Relaxed structures: Fm-3m Ag(111) on I4/mmm SrO2(001)

5 cells of Ag(111) on 3 of SrO2(001), with [1-21] along [110]; the film is strained by +3.8% and −0.1% in the plane and −1.2% along its normal. The learned potential PET-MAD placed the film on the substrate, for up to three pairs of terminations. DFT then relaxed up to 6 Å on each side of the interface, with the rest of the substrate held and the rest of the film rigid, and the same atoms of each slab alone.

The interface (Ag25O36Sr18), relaxed in r2SCAN+rVV10:
79
Lattice="3.5317 3.5317 0 -7.0633 3.5317 0 0 0 43.2" pbc="T T F"
O -3.535 3.525 6.692
O -0.004 3.525 6.692
O -3.536 7.056 6.692
Sr -1.77 1.759 7.49
Sr -5.301 5.291 7.49
Sr -1.77 5.291 7.49
O -3.535 3.525 8.2
O -0.003 3.525 8.2
O -3.535 7.057 8.2
O -1.775 1.771 10.043
O 1.756 1.771 10.043
O -1.775 5.303 10.043
Sr -3.536 3.532 10.794
Sr -0.005 3.532 10.794
Sr 3.527 3.532 10.794
O -1.766 1.766 11.535
O 1.766 1.766 11.535
O -1.766 5.298 11.535
O 0 0 13.357
O -3.532 3.532 13.357
O 0 3.532 13.357
Sr -1.766 1.766 14.106
Sr 1.766 1.766 14.106
Sr -1.766 5.298 14.106
O 0 0 14.855
O -3.532 3.532 14.855
O 0 3.532 14.855
O -1.766 1.766 16.677
O 1.766 1.766 16.677
O -1.766 5.298 16.677
Sr 0 0 17.426
Sr -3.532 3.532 17.426
Sr 0 3.532 17.426
O -1.766 1.766 18.175
O 1.766 1.766 18.175
O -1.766 5.298 18.175
O 0 0 19.997
O -3.532 3.532 19.997
O 0 3.532 19.997
Sr -1.747 1.756 20.703
Sr -1.764 5.306 20.699
Sr -5.273 5.311 20.862
O -3.468 3.475 21.478
O -7.025 3.553 21.475
O -0.042 3.578 21.483
O -5.212 5.327 23.291
O -1.79 1.788 23.421
O -1.69 5.231 23.452
Sr -6.988 3.58 23.925
Sr -3.576 3.607 23.947
Sr 0.134 3.422 23.978
O -1.724 1.723 24.933
O -1.811 5.365 24.955
O 1.464 1.62 25.907
Ag -0.191 2.114 27.234
Ag -5.028 3.451 27.209
Ag -2.182 4.207 27.191
Ag 0.597 4.957 27.191
Ag 2.743 2.811 27.252
Ag 0.427 0.479 29.494
Ag -1.694 2.617 29.497
Ag 1.133 3.328 29.514
Ag -3.795 4.719 29.504
Ag -0.98 5.441 29.491
Ag -1.169 1.024 31.799
Ag 1.656 1.73 31.799
Ag -3.288 3.143 31.799
Ag -0.463 3.849 31.799
Ag -2.582 5.968 31.799
Ag -2.787 1.527 34.104
Ag 0.038 2.233 34.104
Ag 2.864 2.939 34.104
Ag -4.906 3.646 34.104
Ag -2.08 4.352 34.104
Ag 0.536 0.615 36.422
Ag -1.583 2.734 36.422
Ag 1.242 3.441 36.422
Ag -3.702 4.853 36.422
Ag -0.877 5.559 36.422

The strained slab of Fm-3m Ag(111) alone (Ag25), relaxed in r2SCAN+rVV10:
25
Lattice="3.5317 3.5317 0 -7.0633 3.5317 0 0 0 22.4" pbc="T T F"
Ag -2.82 1.42 6.579
Ag 0.004 2.129 6.575
Ag 2.832 2.833 6.576
Ag -4.935 3.539 6.575
Ag -2.113 4.249 6.575
Ag 0.511 0.512 8.891
Ag -1.61 2.631 8.892
Ag 1.215 3.337 8.893
Ag -3.729 4.749 8.893
Ag -0.904 5.458 8.895
Ag -1.103 1.019 11.202
Ag 1.722 1.725 11.202
Ag -3.222 3.138 11.202
Ag -0.397 3.844 11.202
Ag -2.516 5.963 11.202
Ag -2.721 1.522 13.507
Ag 0.105 2.228 13.507
Ag 2.93 2.935 13.507
Ag -4.84 3.641 13.507
Ag -2.014 4.347 13.507
Ag 0.602 0.611 15.825
Ag -1.517 2.73 15.825
Ag 1.308 3.436 15.825
Ag -3.636 4.849 15.825
Ag -0.811 5.555 15.825
